Relaxed surfaces of KMgPO4 (P63)

Miller indices refer to the conventional cell with roughly a = 9.1 Å, c = 8.6 Å. A slab's termination, or an adsorbate's site, needn't be the most stable one. Unless it was free, the lattice is the bulk crystal's, which may come from another functional.

A (0001) slab (12 K, 12 Mg, 48 O and 12 P atoms), relaxed in PBEsol with the first 42 atoms held:
84
Lattice="9.0921 0 0 -4.5461 7.874 0 0 0 31.4517" pbc="T T F"
K 0 5.249 12.16
K 0 0 12.342
O 2.931 0.462 12.422
O 7.226 2.307 12.422
K 4.546 2.625 12.353
O 3.481 5.105 12.422
P 3.025 0.096 13.921
P 7.497 2.572 13.921
P 3.117 5.207 13.921
O -0.228 3.276 14.086
O 1.823 6.038 14.086
O -1.595 6.434 14.086
O 4.366 0.639 14.475
O 6.356 3.461 14.475
O 2.916 3.774 14.475
O 1.832 0.758 14.654
O 7.52 1.207 14.654
O 4.286 5.909 14.654
Mg 1.404 2.638 14.912
Mg -2.964 5.339 14.912
Mg 1.56 7.771 14.912
K 4.546 2.625 16.54
K 0 0 16.722
K 0 5.249 16.733
O 1.065 2.769 16.802
O -2.68 5.567 16.802
O 1.615 7.412 16.802
P 1.43 2.667 18.301
P -2.951 5.302 18.301
P 1.521 7.778 18.301
O 6.141 1.44 18.466
O 2.723 1.836 18.466
O 4.774 4.598 18.466
O 1.63 4.1 18.855
O -1.81 4.413 18.855
O 0.18 7.235 18.855
O 0.26 1.965 19.034
O -2.974 6.667 19.034
O 2.714 7.116 19.034
Mg 2.986 0.103 19.292
Mg 7.51 2.535 19.292
Mg 3.142 5.236 19.292
K 4.546 2.625 8.036
O 1.071 2.713 8.054
K 0 5.249 8.056
O -2.732 5.59 8.054
O 1.661 7.445 8.054
K 0 0 8.196
P 1.418 2.657 9.537
P -2.954 5.317 9.537
P 1.536 7.774 9.537
O 6.13 1.445 9.769
O 2.732 1.842 9.769
O 4.775 4.587 9.769
O 1.617 4.093 10.125
O -1.81 4.427 10.125
O 0.193 7.228 10.125
O 0.272 1.95 10.338
O -2.993 6.663 10.338
O 2.721 7.135 10.338
Mg 2.99 0.082 10.514
Mg 7.526 2.549 10.514
Mg 3.122 5.243 10.514
K 4.546 2.625 20.845
K 0 5.249 20.791
K 0 0 20.901
O 2.798 0.593 21.174
O 7.18 2.126 21.174
O 3.661 5.155 21.174
P 3.008 0.113 22.631
P 7.491 2.548 22.631
P 3.14 5.213 22.631
O -0.209 3.224 22.69
O 1.859 6.081 22.69
O -1.649 6.444 22.69
O 4.397 0.571 23.103
O 6.399 3.522 23.103
O 2.842 3.781 23.103
Mg 1.444 2.554 23.296
Mg -3.056 5.346 23.296
Mg 1.612 7.848 23.296
O 1.897 0.731 23.508
O 7.511 1.277 23.508
O 4.231 5.866 23.508

A (11-20) slab (18 K, 18 Mg, 72 O and 18 P atoms), relaxed in PBEsol with the first 54 atoms held:
126
Lattice="8.7599 0 0 0 15.748 0 0 0 29.1982" pbc="T T F"
O 8.317 4.598 12.098
O 0.125 9.839 12.066
O 8.706 15.109 12.146
K 2.204 2.625 12.326
K 6.391 2.625 12.326
K 2.193 7.874 12.326
K 6.573 7.874 12.326
K 2.011 13.123 12.326
K 6.584 13.123 12.326
O 4.326 0.639 12.506
O 4.505 5.909 12.586
O 3.937 11.15 12.554
O 2.273 5.105 13.391
Mg 0.383 5.236 13.73
P 3.772 0.096 13.847
P 3.772 5.207 13.756
Mg 0.383 0.103 13.886
O 2.273 0.462 13.941
O 4.505 9.081 13.898
Mg 0.383 10.409 13.908
P 3.772 10.446 13.921
O 3.937 14.308 13.921
O 4.326 3.774 13.956
O 8.317 1.836 14.149
O 8.706 12.287 14.136
O 0.125 7.116 14.158
O 2.273 10.181 14.192
O 4.505 0.758 15.04
O 3.937 6.038 15.049
O 6.653 13.441 15.006
O 4.326 11.335 15.062
O 8.706 4.1 15.242
O 6.653 7.412 15.257
Mg 4.763 7.771 15.312
O 8.317 9.314 15.277
Mg 4.763 13.213 15.29
P 8.152 13.176 15.277
O 0.125 14.541 15.3
P 8.152 2.667 15.443
P 8.152 7.778 15.351
Mg 4.763 2.638 15.468
O 6.653 2.769 15.807
O 0.125 1.965 16.612
O 8.317 12.472 16.644
O 8.706 7.235 16.692
K 2.193 0 16.872
K 6.573 0 16.872
K 2.011 5.249 16.872
K 6.584 5.249 16.872
K 2.204 10.499 16.872
K 6.391 10.499 16.872
O 3.937 3.276 17.1
O 4.326 8.513 17.052
O 4.505 13.783 17.132
K 3.314 10.492 7.461
K 5.261 5.699 7.588
K 2.788 0.044 7.83
O 4.364 13.724 7.866
O 4.518 8.228 7.982
O 4.262 3.472 8.075
O 2.173 12.791 8.655
O 2.228 8.443 9.001
P 3.672 13.124 9.068
O 2.244 2.371 9.199
P 3.703 7.946 9.241
P 3.792 2.692 9.281
O 4.462 1.297 9.381
O 4.291 11.778 9.518
Mg 0.525 13.171 9.453
Mg 0.466 2.724 9.619
O 8.574 4.48 9.567
O 3.668 6.435 9.565
Mg 0.495 8.159 9.641
O 8.236 9.752 9.622
O 0.094 15.005 9.612
O 3.607 14.113 10.284
O 6.535 5.563 10.534
O 4.227 8.701 10.5
O 4.047 3.454 10.624
O 8.363 1.457 10.739
P 8.039 5.326 10.741
Mg 4.731 15.68 10.698
Mg 4.625 5.289 10.768
O 8.751 6.714 10.763
O 8.591 11.998 10.757
O 6.631 15.343 10.794
P 8.128 15.669 10.815
Mg 4.732 10.522 10.889
P 8.074 10.542 10.936
O 6.605 10.595 11.378
O 2.225 13.027 17.82
Mg 0.352 13.1 18.309
P 3.694 13.08 18.262
O 4.371 1.16 18.435
Mg 0.245 2.585 18.43
P 3.748 7.953 18.383
O 2.252 8.279 18.404
O 4.211 11.624 18.442
P 3.659 2.548 18.457
O 3.983 6.417 18.459
Mg 0.351 7.942 18.5
O 8.427 4.42 18.574
O 2.155 2.311 18.664
O 8.607 14.921 18.698
O 7.987 9.509 18.914
O 8.048 1.439 19.633
O 4.194 3.394 19.631
Mg 4.846 5.15 19.58
O 4.474 8.617 19.586
O 3.856 13.87 19.576
Mg 4.875 15.463 19.557
Mg 4.905 10.451 19.745
O 8.671 11.844 19.68
O 0.082 6.577 19.817
P 8.172 5.182 19.917
O 6.624 5.503 20
P 8.083 15.676 19.957
P 8.052 10.498 20.13
O 6.608 15.179 20.197
O 6.553 10.831 20.544
O 8.642 4.402 21.124
O 0.138 15.394 21.216
O 8.744 9.898 21.332
K 7.168 7.83 21.368
K 0.881 2.175 21.61
K 7.694 13.13 21.737

A (10-10) slab (12 K, 12 Mg, 48 O and 12 P atoms), relaxed in PBEsol with the first 36 atoms held:
84
Lattice="8.7599 0 0 0 9.0921 0 0 0 31.5408" pbc="T T F"
O 6.653 5.611 11.99
O 3.937 4.318 12.496
O 4.326 1.81 12.682
O 4.326 7.462 12.994
O 8.706 6.176 13.321
O 8.706 2.736 13.633
O 8.317 0.228 13.818
O 2.273 8.027 14.325
P 3.772 7.663 14.427
P 8.152 1.595 14.522
K 2.011 4.546 14.47
K 6.584 4.546 14.47
Mg 0.383 7.688 14.457
Mg 4.763 1.582 14.56
O 6.653 1.866 14.787
O 4.505 8.832 15.129
O 3.937 6.369 15.259
O 3.937 2.951 15.654
O 0.125 1.572 15.887
O 0.125 7.26 16.337
O 8.706 4.726 16.455
O 6.653 6.161 16.632
Mg 4.763 6.106 16.991
P 8.152 6.067 16.998
K 2.193 0 17.094
K 6.573 0 17.094
Mg 0.383 2.986 17.197
P 3.772 3.025 17.19
O 2.273 2.931 17.557
O 4.326 4.366 17.733
O 4.505 1.832 17.852
O 4.505 7.52 18.302
O 8.317 6.141 18.534
O 8.317 2.723 18.93
O 0.125 0.26 19.059
O 2.273 7.226 19.401
O 8.667 0.465 8.337
O 4.221 8.567 8.285
O 6.627 1.77 9.124
O 0.063 2.984 9.085
P 8.164 1.616 9.222
Mg 4.837 1.169 9.366
K 6.534 4.459 9.366
K 2.099 4.717 9.478
P 3.782 7.879 9.585
O 2.238 7.676 9.705
Mg 0.457 8.37 9.76
O 4.407 6.476 9.903
O 4.377 2.906 10.37
O 8.531 1.105 10.715
O 4.251 8.904 10.668
O 8.328 7.21 11.009
O 0.108 4.75 11.242
O 2.23 2.701 11.626
Mg 0.326 2.843 11.646
P 3.741 2.94 11.795
Mg 4.744 5.983 11.812
P 8.159 5.951 11.89
K 2.204 0.144 12.12
K 6.408 9.004 12.079
K 6.387 4.351 19.158
Mg 0.366 7.49 19.649
K 2.353 4.586 19.669
P 3.785 7.49 19.676
O 6.613 1.033 19.779
Mg 4.722 1.446 19.763
P 8.105 1.424 19.761
O 3.929 8.866 20.365
O 4.378 6.375 20.571
O 4.314 3.117 20.682
O 8.546 1.704 21.229
O 7.329 4.793 21.391
O 8.603 7.097 21.467
O 2.127 3.094 21.941
Mg 0.235 3.513 22.04
Mg 5.337 5.4 22.006
K 1.929 0.232 22.144
P 3.68 2.985 22.137
P 7.928 5.969 22.295
K 6.137 0.016 22.388
O 4.045 1.616 22.701
O 4.214 4.182 22.94
O 6.663 6.556 22.973
O 0.19 5.203 23.144

A (21-30) slab (24 K, 24 Mg, 96 O and 24 P atoms), relaxed in PBEsol with the first 80 atoms held:
168
Lattice="8.7599 0 0 0 24.0555 0 0 0 29.7136" pbc="T T F"
O 0.125 5.984 12.077
O 8.706 22.603 12.063
O 4.505 7.963 12.193
O 0.125 14.374 12.528
O 4.505 16.353 12.644
O 4.326 23.79 12.658
K 2.204 1.718 12.857
K 6.391 1.718 12.857
P 8.152 9.763 12.949
Mg 0.383 17.654 12.905
P 3.772 17.688 12.925
O 8.317 3.699 13.005
Mg 4.763 9.728 12.968
O 8.706 11.207 13.023
O 2.273 17.377 13.141
O 3.937 13.147 13.199
O 6.653 9.794 13.326
O 8.706 19.455 13.484
O 4.505 4.894 13.732
O 6.653 14.456 13.663
O 3.937 21.481 13.655
K 2.193 6.873 13.849
K 6.573 6.873 13.849
Mg 4.763 14.799 13.785
P 8.152 14.799 13.825
Mg 0.383 23.003 13.912
P 3.772 23.003 13.872
O 0.125 8.852 13.965
O 8.317 16.321 14.043
O 2.273 23.345 14.034
O 4.326 18.346 14.213
O 2.273 3.952 14.371
O 8.317 0.599 14.498
O 6.653 20.424 14.556
O 4.326 2.539 14.674
Mg 0.383 4.018 14.729
P 3.772 3.983 14.748
O 3.937 10.047 14.692
K 2.011 12.028 14.841
K 6.584 12.028 14.841
Mg 4.763 20.147 14.792
P 8.152 20.113 14.772
O 8.706 14.012 15.039
O 0.125 21.449 15.053
O 4.505 23.427 15.169
O 0.125 5.783 15.504
O 4.505 7.762 15.62
O 4.326 15.198 15.634
K 2.204 17.182 15.833
K 6.391 17.182 15.833
Mg 4.763 1.137 15.945
P 8.152 1.171 15.925
Mg 0.383 9.063 15.881
P 3.772 9.097 15.901
O 8.706 2.616 15.999
O 8.317 19.164 15.981
O 2.273 8.786 16.117
O 3.937 4.556 16.175
O 6.653 1.203 16.302
O 8.706 10.864 16.46
O 6.653 5.865 16.639
O 3.937 12.889 16.631
O 4.505 20.358 16.708
Mg 4.763 6.208 16.761
P 8.152 6.207 16.801
P 3.772 14.412 16.849
K 2.193 22.337 16.825
K 6.573 22.337 16.825
O 0.125 0.26 16.941
Mg 0.383 14.411 16.888
O 8.317 7.73 17.019
O 2.273 14.754 17.01
O 4.326 9.755 17.19
O 2.273 19.416 17.347
O 6.653 11.833 17.533
O 8.317 16.063 17.474
O 3.937 1.455 17.668
O 4.326 18.003 17.65
P 3.772 19.448 17.724
Mg 0.383 19.482 17.705
K 5.13 0.548 7.501
O 4.548 22.286 8
O 4.154 19.764 8.507
O 8.253 17.751 8.597
O 4.827 2.941 8.772
K 5.417 5.457 8.863
P 3.92 21.242 8.888
O 2.411 21.495 9.133
Mg 0.58 21.215 9.177
K 3.427 10.272 9.509
O 8.485 22.869 9.541
O 2.449 2.613 9.592
O 4.589 7.962 9.615
O 4.121 0.759 9.832
P 3.948 2.297 9.849
P 8.127 18.295 9.981
Mg 0.687 2.409 10.101
Mg 4.927 19.201 10.169
O 8.749 19.733 10.183
O 4.6 21.338 10.366
O 8.551 4.023 10.486
O 6.633 18.429 10.479
O 2.386 8.072 10.846
O 4.679 13.578 10.802
Mg 4.815 23.313 10.811
O 3.748 5.938 10.879
P 3.851 7.482 10.86
K 2.223 15.641 10.897
K 6.483 15.649 10.938
P 8.196 23.522 10.903
O 0.131 0.853 11.018
O 0.049 17.344 11.041
O 6.686 23.706 11.083
O 2.373 12.656 11.231
O 4.302 2.821 11.285
Mg 0.61 7.629 11.258
O 8.358 9.203 11.526
O 6.6 5.042 11.669
O 4.339 11.173 11.706
P 3.89 12.661 11.717
O 3.906 18.612 11.699
P 8.087 4.67 11.803
Mg 4.719 4.608 11.851
K 2.085 20.603 11.928
K 6.85 20.766 11.923
Mg 0.684 12.624 12.04
K 2.042 3.03 17.285
K 6.601 3.438 17.519
Mg 4.857 11.514 17.499
P 8.166 11.503 17.78
O 8.694 5.425 18.024
O 0.128 12.862 17.951
O 4.542 14.82 18.126
O 8.399 21.159 18.407
O 4.247 6.324 18.657
Mg 5.047 16.559 18.654
K 1.468 8.679 18.807
Mg 0.3 0.659 18.926
P 8.254 16.612 18.939
O 0.124 18.03 18.942
O 4.477 23.341 18.894
O 2.185 0.312 19.028
P 3.677 0.625 18.965
O 8.414 10.65 19.018
O 3.948 20.004 19.147
O 2.874 4.217 19.329
O 8.639 2.594 19.352
O 6.746 16.844 19.354
Mg 4.862 21.587 19.496
Mg 0.913 4.811 19.595
O 8.044 23.3 19.701
P 3.399 5.668 19.765
P 8.083 21.749 19.824
O 0.15 15.686 19.947
O 6.333 3.466 20.019
O 2.099 6.438 20.05
O 4.154 1.421 20.204
K 6.608 6.217 20.153
O 6.582 21.352 20.184
Mg 4.447 3.332 20.368
K 0.078 13.273 20.395
P 7.752 3.094 20.589
O 0.224 21.203 20.899
O 8.407 4.452 20.992
O 4.295 5.312 20.969
K 7.807 18.924 21.089
K 6.272 0.042 21.398
O 7.661 2.062 21.675
